Relaxed point defects in Sr5Ge2Te2 (Cmce)

Each is one defect in a periodic cell, named by the atoms that it adds and removes. Nearby atoms may have rearranged, and its site needn't be the most stable one. Unless it was free, the lattice is the bulk crystal's, which may come from another functional.

One Te vacancy (Ge16Sr40Te15), relaxed in r2SCANh:
71
Lattice="0 -8.4418 8.456 0 8.4418 8.456 -16.7075 0 0" pbc="T T T"
Te -3.428 0 0
Sr -0.02 0 0
Sr -10.532 -2.796 2.81
Sr -6.177 -2.794 2.81
Sr -14.524 1.419 2.78
Sr -2.18 1.427 2.813
Ge -16.706 -0.976 3.241
Ge -8.358 3.238 3.247
Sr -16.692 -4.221 4.228
Te -13.29 -4.221 4.228
Te -3.412 -4.221 4.228
Te -11.783 -0.006 4.203
Sr -8.357 0 4.229
Te -4.939 0 4.229
Sr -16.7 4.221 4.228
Te -13.297 4.221 4.228
Te -3.413 4.221 4.228
Ge -8.354 -3.24 5.208
Ge -16.699 0.984 5.203
Sr -14.532 -1.43 5.644
Sr -2.167 -1.428 5.643
Sr -10.536 2.796 5.639
Sr -6.179 2.795 5.644
Sr -2.176 -5.646 7.038
Sr -10.536 -1.43 7.037
Sr -6.177 -1.426 7.04
Sr -14.531 2.798 7.04
Sr -2.167 2.797 7.04
Sr -10.545 7.029 7.049
Sr -6.182 7.014 7.038
Sr -14.506 -5.705 7.054
Ge -8.36 -7.462 7.478
Ge -16.693 -3.251 7.472
Ge -8.359 0.98 7.476
Ge -16.704 5.211 7.484
Te -11.779 4.241 8.45
Te -11.779 -4.241 8.463
Sr -8.357 -4.221 8.459
Te -4.938 -4.22 8.458
Sr -16.702 0 8.456
Te -13.281 0 8.456
Te -3.41 0 8.456
Sr -8.357 4.221 8.453
Te -4.938 4.22 8.454
Ge -16.704 -5.211 9.429
Ge -8.359 -0.98 9.436
Ge -16.693 3.251 9.44
Ge -8.36 7.462 9.434
Sr -10.545 -7.029 9.863
Sr -6.182 -7.014 9.874
Sr -14.531 -2.798 9.872
Sr -2.167 -2.797 9.872
Sr -10.536 1.43 9.875
Sr -6.177 1.426 9.872
Sr -2.176 5.646 9.874
Sr -14.506 5.705 9.858
Sr -10.536 -2.796 11.273
Sr -6.179 -2.795 11.268
Sr -14.532 1.43 11.268
Sr -2.167 1.428 11.269
Ge -16.699 -0.984 11.709
Ge -8.354 3.24 11.704
Te -11.783 0.006 12.709
Sr -8.357 0 12.683
Te -4.939 0 12.683
Ge -8.358 -3.238 13.665
Ge -16.706 0.976 13.671
Sr -14.524 -1.419 14.132
Sr -2.18 -1.427 14.099
Sr -10.532 2.796 14.102
Sr -6.177 2.794 14.102
